Relaxed structures: P42/mnm RuO2(110) on Fm-3m Cu(111)

4 cells of RuO2(110) on 15 of Cu(111), with [1-1-2] along [3-41]; the film is strained by +3.8% and +1.4% in the plane and −0.6% along its normal. The learned potential PET-MAD placed the film on the substrate, for up to three pairs of terminations. DFT then relaxed up to 6 Å on each side of the interface, with the rest of the substrate held and the rest of the film rigid, and the same atoms of each slab alone.

The interface (90 Cu, 64 O and 32 Ru atoms), relaxed in r2SCAN+rVV10:
186
Lattice="-2.5239 8.7432 0 -8.8338 -2.1858 0 0 0 38.4" pbc="T T F"
Cu -7.571 -1.462 7.528
Cu -8.833 0.724 7.528
Cu -6.309 0.724 7.528
Cu -3.785 0.724 7.528
Cu -1.261 0.724 7.528
Cu -10.095 2.909 7.528
Cu -7.571 2.909 7.528
Cu -5.047 2.909 7.528
Cu -2.523 2.909 7.528
Cu -8.833 5.095 7.528
Cu -6.309 5.095 7.528
Cu -3.785 5.095 7.528
Cu -7.571 7.281 7.528
Cu -5.047 7.281 7.528
Cu -2.523 7.281 7.528
Cu -8.834 -0.734 9.555
Cu -6.31 -0.734 9.555
Cu -3.786 -0.734 9.555
Cu -7.572 1.452 9.555
Cu -5.048 1.452 9.555
Cu -2.524 1.452 9.555
Cu -8.834 3.638 9.555
Cu -6.31 3.638 9.555
Cu -3.786 3.638 9.555
Cu -1.262 3.638 9.555
Cu -10.096 5.823 9.555
Cu -7.572 5.824 9.555
Cu -5.048 5.824 9.555
Cu -2.524 5.824 9.555
Cu -3.786 8.009 9.555
Cu -8.829 -2.184 11.588
Cu -7.567 0.002 11.588
Cu -5.043 0.002 11.588
Cu -2.519 0.002 11.588
Cu -8.829 2.188 11.588
Cu -6.305 2.188 11.588
Cu -3.781 2.188 11.588
Cu -1.257 2.188 11.588
Cu -10.091 4.374 11.588
Cu -7.567 4.374 11.588
Cu -5.043 4.374 11.588
Cu -2.519 4.374 11.588
Cu -8.829 6.559 11.588
Cu -6.305 6.559 11.588
Cu -3.781 6.559 11.588
Cu -8.805 0.718 13.636
Cu -3.785 0.749 13.628
Cu -1.237 0.734 13.633
Cu -10.101 2.916 13.616
Cu -7.558 2.899 13.634
Cu -2.523 2.928 13.617
Cu -8.847 5.098 13.628
Cu -6.303 5.092 13.622
Cu -3.776 5.099 13.63
Cu -7.576 7.294 13.633
Cu -5.033 7.292 13.621
Cu -7.534 -1.462 13.7
Cu -6.281 0.707 13.702
Cu -5.039 2.894 13.656
Cu -2.498 7.298 13.653
Cu -3.783 -0.698 15.6
Cu -2.51 1.496 15.622
Cu -8.853 3.621 15.623
Cu -1.253 3.646 15.619
Cu -7.592 5.818 15.602
Cu -8.795 -0.74 15.729
Cu -7.535 1.438 15.73
Cu -6.292 3.637 15.69
Cu -3.8 3.648 15.687
Cu -5.044 5.833 15.664
Cu -2.529 5.847 15.68
Cu -3.768 8.013 15.686
Cu -5.042 1.438 15.819
Cu -10.073 5.845 15.811
Cu -6.254 -0.754 15.917
Cu -6.465 6.654 17.515
Cu -2.628 0.08 17.555
Cu -8.906 2.222 17.63
Cu -1.326 2.241 17.626
Cu -7.683 4.429 17.56
Cu -2.547 4.395 17.664
Cu -6.244 2.259 17.846
Cu -3.786 2.265 17.774
Cu -10.155 4.344 17.761
Cu -5.003 4.422 17.783
Cu -3.793 6.511 17.771
Cu -2.551 8.66 17.845
Cu -7.519 -0.028 17.864
Cu -5.039 0.076 18.044
Cu -8.892 6.517 18.035
O -1.585 0.198 19.132
O -8.912 0.761 19.063
O -7.292 3.437 19.13
O -5.663 6.165 19.127
O -4.346 -0.081 20.094
O -8.424 5.968 20.096
O -2.754 2.647 20.199
O -9.994 3.221 20.203
Ru -6.267 -0.768 20.314
Ru -4.675 1.938 20.293
O -4.943 3.929 20.347
Ru -3.07 4.67 20.285
Ru -10.338 5.241 20.291
O -3.362 6.663 20.344
O -8.133 -1.506 20.39
O -6.563 1.217 20.394
Ru -1.021 1.665 20.391
Ru -8.278 2.215 20.394
Ru -6.645 4.917 20.362
Ru -5.067 7.641 20.361
O -1.835 0.304 21.549
O -5.916 6.315 21.544
O -9.103 0.867 21.558
O -7.506 3.6 21.551
O -6.163 -0.829 22.228
O -4.577 1.899 22.218
O -2.991 4.625 22.218
O -10.256 5.176 22.217
O -8.7 -1.186 23.43
Ru -5.377 0.539 23.426
O -7.123 1.546 23.431
Ru -3.794 3.267 23.421
O -5.544 4.278 23.426
Ru -2.217 6 23.421
Ru -9.479 6.548 23.425
O -3.966 7.01 23.425
O -3.648 -0.462 23.453
Ru -1.757 0.269 23.457
Ru -9.012 0.815 23.46
O -2.068 2.269 23.461
O -9.323 2.819 23.462
Ru -7.434 3.549 23.457
O -7.747 5.552 23.454
Ru -5.859 6.281 23.455
O -6.172 -0.824 24.649
O -4.595 1.908 24.649
O -3.017 4.64 24.649
O -10.274 5.186 24.649
O -1.758 0.272 25.366
O -9.015 0.818 25.366
O -7.437 3.551 25.366
O -5.86 6.283 25.366
O -8.06 -1.555 26.58
Ru -6.176 -0.82 26.595
O -4.293 -0.085 26.581
O -6.482 1.177 26.58
Ru -0.972 1.638 26.57
Ru -4.599 1.912 26.595
Ru -8.229 2.185 26.57
O -2.716 2.648 26.581
O -9.972 3.194 26.581
O -4.905 3.909 26.58
Ru -3.022 4.644 26.595
Ru -6.651 4.917 26.57
Ru -10.278 5.191 26.595
O -8.395 5.926 26.581
O -3.327 6.642 26.58
Ru -5.074 7.649 26.57
O -1.759 0.27 27.773
O -9.015 0.816 27.773
O -7.438 3.549 27.773
O -5.86 6.281 27.773
O -6.18 -0.822 28.528
O -4.603 1.91 28.528
O -3.025 4.643 28.528
O -10.281 5.189 28.528
Ru -1.765 0.268 29.632
Ru -9.021 0.815 29.632
Ru -7.444 3.547 29.632
Ru -5.866 6.279 29.632
O -8.738 -1.168 29.781
O -3.626 -0.481 29.785
Ru -5.393 0.544 29.808
O -7.16 1.564 29.781
O -2.048 2.252 29.785
O -9.305 2.798 29.785
Ru -3.815 3.276 29.808
O -5.583 4.296 29.781
O -7.727 5.53 29.785
Ru -2.238 6.008 29.808
Ru -9.494 6.555 29.808
O -4.005 7.029 29.781
O -6.185 -0.822 30.863
O -4.607 1.91 30.863
O -3.03 4.643 30.863
O -10.286 5.189 30.863

The strained slab of P42/mnm RuO2(110) alone (64 O and 32 Ru atoms), relaxed in r2SCAN+rVV10:
96
Lattice="-2.5239 8.7432 0 -8.8338 -2.1858 0 0 0 25.6" pbc="T T F"
O -1.774 0.281 6.96
O -9.03 0.828 6.96
O -7.453 3.56 6.96
O -5.875 6.292 6.96
Ru -0.984 1.647 8.01
Ru -8.241 2.193 8.01
Ru -6.663 4.925 8.01
Ru -5.086 7.658 8.01
O -8.053 -1.558 8.064
O -4.327 -0.066 8.064
O -6.475 1.174 8.064
O -2.75 2.666 8.065
O -10.006 3.213 8.065
O -4.898 3.906 8.064
O -8.429 5.945 8.064
O -3.32 6.638 8.064
Ru -6.19 -0.812 8.207
Ru -4.612 1.92 8.207
Ru -3.035 4.652 8.207
Ru -10.291 5.199 8.207
O -1.773 0.281 9.311
O -9.029 0.827 9.311
O -7.452 3.56 9.311
O -5.874 6.292 9.311
O -6.189 -0.812 10.052
O -4.612 1.92 10.052
O -3.035 4.652 10.052
O -10.291 5.199 10.052
O -8.72 -1.172 11.231
O -3.658 -0.452 11.23
Ru -1.772 0.281 11.221
Ru -5.4 0.554 11.246
Ru -9.029 0.828 11.221
O -7.143 1.56 11.231
O -2.081 2.281 11.23
O -9.337 2.827 11.23
Ru -3.823 3.286 11.246
Ru -7.451 3.56 11.221
O -5.566 4.293 11.231
O -7.76 5.559 11.23
Ru -2.245 6.018 11.246
Ru -5.874 6.292 11.221
Ru -9.502 6.565 11.246
O -3.988 7.025 11.231
O -6.189 -0.812 12.442
O -4.611 1.92 12.442
O -3.034 4.652 12.442
O -10.29 5.199 12.442
O -1.774 0.284 13.159
O -9.031 0.83 13.159
O -7.453 3.563 13.159
O -5.876 6.295 13.159
O -8.076 -1.543 14.373
Ru -6.193 -0.808 14.387
O -4.31 -0.073 14.374
O -6.499 1.189 14.373
Ru -0.989 1.65 14.363
Ru -4.615 1.924 14.387
Ru -8.245 2.197 14.363
O -2.732 2.66 14.374
O -9.989 3.206 14.374
O -4.921 3.921 14.373
Ru -3.038 4.656 14.387
Ru -6.667 4.929 14.363
Ru -10.294 5.203 14.387
O -8.411 5.938 14.374
O -3.344 6.654 14.373
Ru -5.09 7.661 14.363
O -1.775 0.282 15.565
O -9.031 0.828 15.565
O -7.454 3.561 15.565
O -5.877 6.293 15.565
O -6.196 -0.81 16.321
O -4.619 1.922 16.321
O -3.041 4.654 16.321
O -10.298 5.201 16.321
Ru -1.781 0.28 17.424
Ru -9.037 0.827 17.424
Ru -7.46 3.559 17.424
Ru -5.882 6.291 17.424
O -8.754 -1.156 17.574
O -3.642 -0.469 17.577
Ru -5.409 0.556 17.601
O -7.177 1.576 17.574
O -2.065 2.264 17.577
O -9.321 2.81 17.577
Ru -3.831 3.288 17.601
O -5.599 4.308 17.574
O -7.744 5.542 17.577
Ru -2.254 6.02 17.601
Ru -9.51 6.567 17.601
O -4.022 7.04 17.574
O -6.201 -0.81 18.656
O -4.623 1.923 18.656
O -3.046 4.655 18.656
O -10.302 5.201 18.656
